Relaxed structures from a DFT study of these cases:
- Pt on Si's site in Ni2Si (Pnma)
- Pt on Ni's site in Ni2Si (Pnma)

They can include metastable forms and reference structures, such as a clean host or a free molecule. Learned potentials proposed many of the starting structures, and made any amorphous part.

A periodic cell (Ni128PtSi63), relaxed in r2SCAN:
192
Lattice="0 0 -14.0234 -9.8574 -7.398 -7.0117 -9.8574 7.398 7.0117" pbc="T T T"
Ni -10.69 -6.471 -17.951
Ni -9.019 -4.618 -17.12
Si -11.287 -4.622 -16.73
Si -6.339 -4.616 -16.739
Ni -12.534 -2.774 -16.071
Ni -7.599 -2.774 -16.106
Ni -10.054 -6.439 -15.475
Ni -15.01 -2.774 -15.466
Ni -10.067 -2.774 -15.471
Ni -5.151 -2.774 -15.469
Si -8.8 -4.609 -14.845
Si -13.77 -0.933 -14.825
Si -8.8 -0.94 -14.845
Si -3.912 -0.923 -14.81
Ni -11.498 -4.609 -14.451
Ni -11.498 -0.939 -14.451
Ni -6.529 -4.621 -14.449
Ni -16.411 -0.928 -14.443
Ni -6.529 -0.927 -14.449
Ni -1.64 -0.913 -14.425
Ni -13.172 -2.774 -13.597
Ni -8.218 -2.774 -13.613
Si -10.937 -6.442 -13.225
Si -15.822 -2.774 -13.216
Si -10.893 -2.774 -13.221
Si -5.948 -2.774 -13.217
Ni -9.639 -4.622 -12.599
Ni -14.58 -0.93 -12.569
Ni -9.639 -0.926 -12.599
Ni -4.723 -0.917 -12.561
Ni -12.108 -4.612 -11.96
Ni -7.176 -4.614 -11.968
Ni -17.044 -0.927 -11.965
Ni -12.108 -0.936 -11.96
Ni -7.176 -0.935 -11.968
Ni -2.265 -0.916 -11.959
Si -13.362 -2.774 -11.314
Si -8.423 -2.774 -11.329
Si -18.279 0.931 -11.327
Si -13.349 0.914 -11.306
Si -8.394 0.93 -11.325
Si -3.511 0.925 -11.319
Ni -10.689 -6.443 -10.923
Ni -15.631 -2.774 -10.934
Ni -10.687 -2.774 -10.939
Ni -5.774 -2.774 -10.935
Ni -15.623 0.923 -10.941
Ni -10.689 0.895 -10.923
Ni -5.789 0.935 -10.938
Ni -9.003 -4.624 -10.107
Ni -13.953 -0.931 -10.092
Ni -9.003 -0.925 -10.107
Ni -4.101 -0.916 -10.091
Ni -13.921 2.776 -10.085
Ni -9.057 2.777 -10.088
Ni -4.078 2.773 -10.095
Si -11.277 -4.613 -9.707
Si -6.373 -4.629 -9.718
Si -16.227 -0.923 -9.715
Si -11.277 -0.936 -9.707
Si -6.373 -0.919 -9.718
Si -1.431 -0.926 -9.744
Si -11.327 2.736 -9.683
Si -6.356 2.79 -9.715
Ni -12.533 -2.774 -9.072
Ni -7.608 -2.774 -9.075
Ni -17.453 0.941 -9.089
Ni -12.538 0.897 -9.055
Ni -7.61 0.935 -9.073
Ni -2.681 0.94 -9.081
Ni -7.625 4.624 -9.123
Ni -12.557 4.624 -8.986
Ni -10.065 -2.774 -8.452
Ni -5.149 -2.774 -8.479
Ni -14.999 0.917 -8.463
Ni -5.15 0.932 -8.466
Ni -10.069 -6.469 -8.445
Ni -15.006 -2.774 -8.449
Ni -10.069 0.92 -8.445
Ni -10.071 4.624 -8.412
Si -8.812 -4.621 -7.82
Si -13.761 -0.93 -7.809
Si -8.812 -0.928 -7.82
Si -3.929 -0.922 -7.805
Si -13.769 2.773 -7.798
Si -8.82 2.776 -7.814
Si -3.913 2.782 -7.814
Si -8.82 6.471 -7.814
Ni -1.681 -0.833 -7.511
Ni -11.486 -4.619 -7.43
Ni -6.54 -4.625 -7.429
Ni -16.429 -0.918 -7.432
Ni -11.486 -0.929 -7.43
Ni -6.54 -0.924 -7.429
Ni -11.497 2.762 -7.413
Ni -6.553 2.778 -7.431
Ni -13.169 -2.774 -6.588
Ni -8.203 -2.774 -6.595
Ni -13.173 0.92 -6.587
Ni -8.229 0.923 -6.594
Ni -3.34 0.94 -6.594
Ni -18.03 0.971 -6.621
Ni -13.193 4.624 -6.563
Ni -8.229 4.624 -6.59
Si -10.893 -6.468 -6.206
Si -15.819 -2.774 -6.206
Si -10.895 -2.774 -6.21
Si -5.917 -2.774 -6.216
Si -15.798 0.916 -6.21
Si -10.893 0.919 -6.206
Si -5.959 0.928 -6.211
Si -10.914 4.624 -6.216
Ni -9.641 -4.616 -5.579
Ni -14.572 -0.927 -5.559
Ni -9.641 -0.932 -5.579
Ni -9.65 2.774 -5.572
Ni -4.723 2.78 -5.557
Ni -9.65 6.473 -5.572
Ni -4.717 -0.905 -5.539
Ni -14.58 2.767 -5.549
Ni -12.105 -4.637 -4.955
Ni -12.105 -0.912 -4.955
Ni -2.247 -0.86 -4.951
Ni -7.187 2.776 -4.953
Ni -7.177 -4.614 -4.946
Ni -17.029 -1 -4.914
Ni -7.177 -0.935 -4.946
Ni -12.122 2.765 -4.947
Si -13.308 -2.774 -4.3
Si -8.436 -2.774 -4.323
Si -18.251 0.92 -4.313
Si -13.369 0.924 -4.307
Si -8.422 0.919 -4.315
Si -3.491 0.935 -4.295
Si -13.355 4.624 -4.287
Si -8.431 4.624 -4.298
Ni -10.703 4.624 -3.963
Ni -15.549 -2.774 -3.923
Ni -10.709 -2.774 -3.928
Ni -5.711 -2.774 -3.937
Ni -15.647 0.914 -3.927
Ni -10.69 0.923 -3.928
Ni -5.765 0.926 -3.93
Ni -13.935 -0.924 -3.084
Ni -9.019 -0.93 -3.097
Ni -4.064 -0.927 -3.074
Ni -13.958 2.766 -3.08
Ni -9.003 2.76 -3.085
Ni -4.096 2.781 -3.081
Ni -9.003 6.487 -3.085
Si -16.214 -0.94 -2.703
Si -11.287 -0.927 -2.707
Si -6.339 -0.932 -2.715
Si -1.47 -0.887 -2.672
Si -11.288 2.775 -2.732
Si -6.369 2.773 -2.703
Ni -17.467 0.915 -2.062
Ni -12.538 0.91 -2.069
Ni -7.595 0.909 -2.078
Ni -12.546 4.624 -2.06
Ni -7.605 4.624 -2.058
Ni -2.681 0.952 -2.043
Ni -10.067 4.624 -1.59
Ni -15.007 0.917 -1.454
Ni -10.054 0.891 -1.451
Ni -5.141 0.932 -1.451
Si -13.787 2.771 -0.794
Si -8.877 2.779 -0.774
Si -3.904 2.78 -0.797
Si -8.877 6.468 -0.774
Ni -11.539 2.682 -0.499
Ni -6.572 2.768 -0.42
Ni -18.087 0.926 0.418
Ni -13.198 0.909 0.418
Ni -8.172 0.879 0.39
Ni -3.315 0.93 0.425
Ni -13.246 4.624 0.411
Ni -8.195 4.624 0.412
Si -15.817 0.922 0.801
Si -10.937 0.894 0.799
Si -5.941 0.933 0.802
Pt -10.757 4.624 0.807
Ni -9.565 2.561 1.474
Ni -14.574 2.755 1.473
Ni -4.715 2.777 1.452
Ni -9.565 6.686 1.474
Ni -12.105 2.709 2.061
Ni -7.172 2.849 2.097
Si -8.658 4.624 2.622
Si -13.261 4.624 2.705
Ni -10.845 4.624 3.249
Ni -9.057 6.47 3.936

A periodic cell (Ni127PtSi64), relaxed in r2SCAN:
192
Lattice="0 0 -14.0234 -9.8574 -7.398 -7.0117 -9.8574 7.398 7.0117" pbc="T T T"
Ni -10.693 -6.476 -17.951
Ni -9.015 -4.624 -17.113
Si -11.286 -4.626 -16.728
Si -6.374 -4.625 -16.73
Ni -12.518 -2.774 -16.078
Ni -7.614 -2.774 -16.087
Ni -10.066 -6.471 -15.472
Ni -14.966 -2.774 -15.496
Ni -10.066 -2.774 -15.469
Ni -5.171 -2.774 -15.488
Si -8.826 -4.623 -14.827
Si -13.748 -0.918 -14.825
Si -8.826 -0.926 -14.827
Si -3.97 -0.912 -14.826
Ni -11.477 -4.623 -14.441
Ni -6.55 -4.629 -14.439
Ni -16.323 -0.917 -14.444
Ni -11.477 -0.925 -14.441
Ni -6.55 -0.919 -14.439
Ni -1.73 -0.896 -14.437
Ni -13.165 -2.774 -13.605
Ni -8.234 -2.774 -13.604
Si -10.886 -6.47 -13.221
Si -15.738 -2.774 -13.224
Si -10.888 -2.774 -13.22
Si -5.962 -2.774 -13.221
Ni -9.647 -4.622 -12.576
Ni -14.556 -0.91 -12.563
Ni -9.647 -0.926 -12.576
Ni -4.733 -0.913 -12.555
Ni -12.105 -4.62 -11.957
Ni -7.191 -4.626 -11.963
Ni -17.03 -0.915 -11.978
Ni -12.105 -0.929 -11.957
Ni -7.191 -0.922 -11.963
Ni -2.257 -0.927 -11.943
Si -13.353 -2.774 -11.317
Si -8.424 -2.774 -11.318
Si -18.282 0.923 -11.32
Si -13.356 0.917 -11.32
Si -8.428 0.929 -11.321
Si -3.5 0.925 -11.315
Ni -10.701 -6.464 -10.934
Ni -15.632 -2.774 -10.936
Ni -10.695 -2.774 -10.935
Ni -5.781 -2.774 -10.937
Ni -15.633 0.927 -10.938
Ni -10.701 0.915 -10.934
Ni -5.773 0.923 -10.942
Ni -9.012 -4.626 -10.097
Ni -13.951 -0.931 -10.093
Ni -9.012 -0.922 -10.097
Ni -4.085 -0.926 -10.091
Ni -13.954 2.762 -10.107
Ni -9.035 2.762 -10.098
Ni -4.066 2.773 -10.099
Si -11.282 -4.619 -9.708
Si -6.359 -4.621 -9.719
Si -16.228 -0.926 -9.721
Si -11.282 -0.929 -9.708
Si -6.359 -0.928 -9.719
Si -1.42 -0.924 -9.709
Si -11.348 2.745 -9.735
Si -6.335 2.768 -9.726
Ni -12.533 -2.774 -9.069
Ni -7.604 -2.774 -9.07
Ni -17.467 0.923 -9.073
Ni -12.546 0.899 -9.065
Ni -7.596 0.925 -9.073
Ni -2.665 0.922 -9.071
Ni -12.594 4.624 -9.089
Ni -7.545 4.624 -9.127
Ni -15.002 -2.774 -8.454
Ni -10.068 -2.774 -8.458
Ni -5.136 -2.774 -8.459
Ni -15.012 0.903 -8.463
Ni -5.125 0.909 -8.47
Ni -10.07 -6.496 -8.438
Ni -10.07 0.948 -8.438
Pt -10.063 4.624 -8.387
Si -8.831 -4.627 -7.815
Si -13.755 -0.933 -7.81
Si -8.831 -0.921 -7.815
Si -3.886 -0.93 -7.813
Si -8.695 2.727 -7.809
Si -13.827 2.762 -7.814
Si -3.891 2.768 -7.813
Si -8.695 6.52 -7.809
Ni -11.477 -4.627 -7.429
Ni -6.553 -4.619 -7.437
Ni -16.419 -0.929 -7.431
Ni -11.477 -0.921 -7.429
Ni -6.553 -0.929 -7.437
Ni -1.614 -0.923 -7.431
Ni -11.588 2.745 -7.425
Ni -6.466 2.767 -7.432
Ni -13.16 -2.774 -6.588
Ni -8.246 -2.774 -6.595
Ni -18.096 0.925 -6.594
Ni -13.187 0.918 -6.588
Ni -8.212 0.906 -6.578
Ni -3.302 0.919 -6.593
Ni -13.257 4.624 -6.598
Ni -8.112 4.624 -6.585
Si -10.903 -6.483 -6.206
Si -15.827 -2.774 -6.212
Si -10.887 -2.774 -6.21
Si -5.972 -2.774 -6.215
Si -15.824 0.916 -6.21
Si -10.903 0.935 -6.206
Si -5.938 0.91 -6.211
Si -11.032 4.624 -6.137
Ni -9.651 -4.627 -5.566
Ni -14.579 -0.928 -5.563
Ni -9.651 -0.921 -5.566
Ni -4.719 -0.937 -5.572
Ni -9.646 2.8 -5.607
Ni -4.699 2.759 -5.551
Ni -9.646 6.448 -5.607
Ni -14.59 2.763 -5.543
Ni -12.109 -4.63 -4.954
Ni -7.185 -4.621 -4.957
Ni -12.109 -0.918 -4.954
Ni -7.185 -0.927 -4.957
Ni -2.262 -0.915 -4.964
Ni -7.173 2.764 -4.966
Ni -17.046 -0.935 -4.944
Ni -12.115 2.776 -4.931
Si -13.333 -2.774 -4.303
Si -8.43 -2.774 -4.312
Si -18.285 0.92 -4.309
Si -13.357 0.924 -4.303
Si -8.425 0.927 -4.308
Si -3.499 0.933 -4.308
Si -13.366 4.624 -4.301
Si -8.412 4.624 -4.326
Ni -15.599 -2.774 -3.943
Ni -10.703 -2.774 -3.925
Ni -5.781 -2.774 -3.931
Ni -15.631 0.926 -3.93
Ni -10.693 0.928 -3.927
Ni -5.776 0.923 -3.926
Ni -10.677 4.624 -3.911
Ni -13.924 -0.923 -3.087
Ni -9.015 -0.924 -3.09
Ni -4.097 -0.912 -3.095
Ni -13.943 2.775 -3.079
Ni -9.009 2.777 -3.102
Ni -4.094 2.781 -3.081
Ni -9.009 6.471 -3.102
Si -16.193 -0.919 -2.714
Si -11.286 -0.923 -2.705
Si -6.374 -0.924 -2.706
Si -1.49 -0.895 -2.723
Si -11.278 2.774 -2.697
Si -6.371 2.776 -2.709
Ni -17.454 0.925 -2.061
Ni -12.522 0.927 -2.06
Ni -7.61 0.926 -2.061
Ni -2.689 0.95 -2.053
Ni -12.525 4.624 -2.062
Ni -7.607 4.624 -2.065
Ni -14.982 0.941 -1.459
Ni -5.155 0.946 -1.452
Ni -10.066 0.922 -1.449
Ni -10.064 4.624 -1.447
Si -13.744 2.78 -0.801
Si -8.83 2.772 -0.809
Si -3.897 2.783 -0.798
Si -8.83 6.475 -0.809
Ni -11.471 2.773 -0.419
Ni -6.562 2.779 -0.419
Ni -18.069 0.943 0.434
Ni -13.159 0.93 0.418
Ni -8.238 0.925 0.418
Ni -3.329 0.931 0.424
Ni -13.155 4.624 0.415
Ni -8.242 4.624 0.412
Si -15.795 0.939 0.801
Si -10.886 0.922 0.803
Si -5.967 0.933 0.802
Si -10.886 4.624 0.799
Ni -14.576 2.787 1.44
Ni -9.649 2.773 1.444
Ni -4.721 2.777 1.448
Ni -9.649 6.475 1.444
Ni -12.119 2.764 2.047
Ni -7.189 2.785 2.068
Si -13.365 4.624 2.694
Si -8.461 4.624 2.687
Ni -10.745 4.624 3.074
Ni -9.035 6.485 3.926

A periodic cell (Ni127PtSi64), relaxed in r2SCAN:
192
Lattice="0 0 -14.0234 -9.8574 -7.398 -7.0117 -9.8574 7.398 7.0117" pbc="T T T"
Ni -10.699 -6.469 -17.946
Ni -9.016 -4.623 -17.111
Si -11.287 -4.622 -16.725
Si -6.362 -4.624 -16.728
Ni -12.531 -2.774 -16.082
Ni -7.608 -2.774 -16.084
Ni -10.064 -6.47 -15.467
Ni -14.99 -2.774 -15.473
Ni -10.068 -2.774 -15.468
Ni -5.147 -2.774 -15.476
Si -8.82 -4.62 -14.829
Si -13.756 -0.924 -14.826
Si -8.82 -0.929 -14.829
Si -3.911 -0.924 -14.822
Ni -11.483 -4.621 -14.443
Ni -6.545 -4.623 -14.443
Ni -16.395 -0.921 -14.443
Ni -11.483 -0.928 -14.443
Ni -6.545 -0.926 -14.443
Ni -1.646 -0.916 -14.423
Ni -13.168 -2.774 -13.605
Ni -8.23 -2.774 -13.605
Si -10.903 -6.464 -13.222
Si -15.805 -2.774 -13.227
Si -10.893 -2.774 -13.221
Si -5.955 -2.774 -13.221
Ni -9.645 -4.622 -12.583
Ni -14.576 -0.923 -12.574
Ni -9.645 -0.926 -12.583
Ni -4.719 -0.925 -12.567
Ni -12.111 -4.621 -11.96
Ni -7.179 -4.617 -11.964
Ni -17.043 -0.923 -11.969
Ni -12.111 -0.928 -11.96
Ni -7.179 -0.931 -11.964
Ni -2.259 -0.922 -11.954
Si -13.357 -2.774 -11.322
Si -8.424 -2.774 -11.322
Si -18.285 0.926 -11.322
Si -13.366 0.915 -11.317
Si -8.422 0.912 -11.331
Si -3.497 0.928 -11.315
Ni -10.692 -6.464 -10.936
Ni -15.632 -2.774 -10.943
Ni -10.696 -2.774 -10.94
Ni -5.768 -2.774 -10.935
Ni -15.636 0.926 -10.941
Ni -10.692 0.916 -10.936
Ni -5.768 0.919 -10.935
Ni -9.012 -4.62 -10.099
Ni -13.951 -0.932 -10.098
Ni -9.012 -0.929 -10.099
Ni -4.083 -0.924 -10.092
Ni -8.974 2.749 -10.093
Ni -13.941 2.772 -10.096
Ni -4.091 2.777 -10.097
Si -11.281 -4.617 -9.712
Si -6.357 -4.62 -9.716
Si -16.222 -0.925 -9.723
Si -11.281 -0.931 -9.712
Si -6.357 -0.928 -9.716
Si -1.43 -0.92 -9.721
Si -11.298 2.714 -9.666
Si -6.367 2.768 -9.717
Ni -12.531 -2.774 -9.074
Ni -7.603 -2.774 -9.071
Ni -17.459 0.927 -9.078
Ni -12.544 0.896 -9.068
Ni -7.601 0.914 -9.067
Ni -2.674 0.93 -9.071
Ni -12.54 4.624 -9.042
Ni -7.594 4.624 -9.04
Ni -14.993 -2.774 -8.466
Ni -10.069 -2.774 -8.458
Ni -5.138 -2.774 -8.457
Ni -14.998 0.925 -8.466
Ni -5.136 0.922 -8.459
Ni -10.071 -6.476 -8.447
Ni -10.071 0.928 -8.447
Ni -10.054 4.624 -8.349
Si -8.827 -4.623 -7.814
Si -13.758 -0.927 -7.812
Si -8.827 -0.926 -7.814
Si -3.9 -0.926 -7.809
Si -13.768 2.773 -7.811
Si -8.809 2.771 -7.803
Si -3.898 2.774 -7.814
Si -8.809 6.477 -7.803
Ni -11.482 -4.622 -7.429
Ni -6.553 -4.623 -7.434
Ni -16.392 -0.925 -7.437
Ni -11.482 -0.926 -7.429
Ni -6.553 -0.925 -7.434
Ni -1.628 -0.912 -7.448
Ni -11.504 2.766 -7.411
Ni -6.537 2.771 -7.431
Ni -13.161 -2.774 -6.594
Ni -8.243 -2.774 -6.593
Ni -18.071 0.937 -6.602
Ni -13.174 0.923 -6.589
Ni -8.235 0.922 -6.589
Ni -3.317 0.926 -6.592
Ni -13.188 4.624 -6.586
Ni -8.213 4.624 -6.57
Si -10.898 -6.47 -6.202
Si -15.809 -2.774 -6.214
Si -10.889 -2.774 -6.209
Si -5.972 -2.774 -6.213
Si -15.801 0.927 -6.214
Si -10.898 0.921 -6.202
Si -5.961 0.922 -6.212
Si -10.925 4.624 -6.186
Ni -9.65 -4.624 -5.566
Ni -14.569 -0.93 -5.563
Ni -9.65 -0.925 -5.566
Ni -4.729 -0.931 -5.568
Ni -14.576 2.774 -5.555
Ni -9.653 2.776 -5.567
Ni -4.719 2.772 -5.562
Ni -9.653 6.472 -5.567
Ni -7.189 -4.624 -4.956
Ni -17.025 -0.898 -4.97
Ni -7.189 -0.924 -4.956
Ni -2.279 -0.886 -4.972
Ni -7.185 2.773 -4.957
Ni -12.111 -4.623 -4.949
Ni -12.111 -0.925 -4.949
Ni -12.116 2.772 -4.942
Si -13.352 -2.774 -4.308
Si -8.427 -2.774 -4.309
Si -18.28 0.938 -4.319
Si -13.355 0.922 -4.303
Si -8.428 0.924 -4.31
Si -3.509 0.934 -4.305
Si -13.353 4.624 -4.3
Si -8.426 4.624 -4.302
Ni -15.635 -2.774 -3.922
Ni -10.7 -2.774 -3.924
Ni -5.793 -2.774 -3.925
Ni -15.626 0.93 -3.924
Ni -10.699 0.92 -3.923
Ni -5.778 0.924 -3.929
Ni -10.699 4.624 -3.924
Ni -13.948 -0.928 -3.085
Ni -9.016 -0.926 -3.088
Ni -4.084 -0.922 -3.084
Ni -13.94 2.774 -3.08
Ni -9.013 2.771 -3.092
Ni -4.094 2.782 -3.086
Ni -9.013 6.477 -3.092
Si -16.224 -0.919 -2.705
Si -11.287 -0.926 -2.702
Si -6.362 -0.925 -2.705
Si -1.441 -0.864 -2.655
Si -11.288 2.77 -2.71
Si -6.365 2.774 -2.711
Ni -17.458 0.935 -2.056
Ni -12.531 0.919 -2.059
Ni -7.602 0.923 -2.066
Ni -2.686 0.954 -2.056
Ni -12.526 4.624 -2.058
Ni -7.597 4.624 -2.066
Ni -5.141 0.924 -1.455
Ni -10.049 4.624 -1.477
Ni -14.994 0.928 -1.448
Ni -10.064 0.921 -1.443
Si -13.758 2.776 -0.798
Si -8.804 2.769 -0.816
Si -3.901 2.777 -0.801
Si -8.804 6.479 -0.816
Ni -11.485 2.761 -0.436
Ni -6.535 2.774 -0.425
Ni -18.092 0.927 0.422
Ni -13.174 0.923 0.42
Ni -8.213 0.912 0.41
Ni -3.317 0.927 0.423
Ni -13.155 4.624 0.418
Ni -8.229 4.624 0.414
Si -10.862 4.624 0.693
Si -15.819 0.927 0.8
Si -10.903 0.916 0.802
Si -5.944 0.922 0.798
Ni -9.627 2.732 1.4
Ni -14.586 2.781 1.444
Ni -4.712 2.779 1.448
Ni -9.627 6.515 1.4
Ni -12.136 2.736 2.04
Ni -7.168 2.748 2.042
Si -13.396 4.624 2.692
Si -8.277 4.624 2.72
Pt -10.659 4.624 3.075
Ni -8.974 6.498 3.931
